Relaxed crystal structures

LiI (P63/mmc), relaxed in r2SCAN+rVV10:
{"group": "P6_3/mmc", "cell": {"a": 4.195, "c": 6.93}, "sites": [["Li", "2a", 0, 0, 0], ["I", "2c", "1/3", "2/3", 0.25]]}

BeSe (P63/mmc), relaxed in r2SCAN+rVV10:
{"group": "P6_3/mmc", "cell": {"a": 3.504, "c": 5.537}, "sites": [["Be", "2a", 0, 0, 0], ["Se", "2c", "1/3", "2/3", 0.25]]}

MgS (P63/mmc), relaxed in r2SCAN+rVV10:
{"group": "P6_3/mmc", "cell": {"a": 3.635, "c": 6.133}, "sites": [["Mg", "2a", 0, 0, 0], ["S", "2c", "1/3", "2/3", 0.25]]}
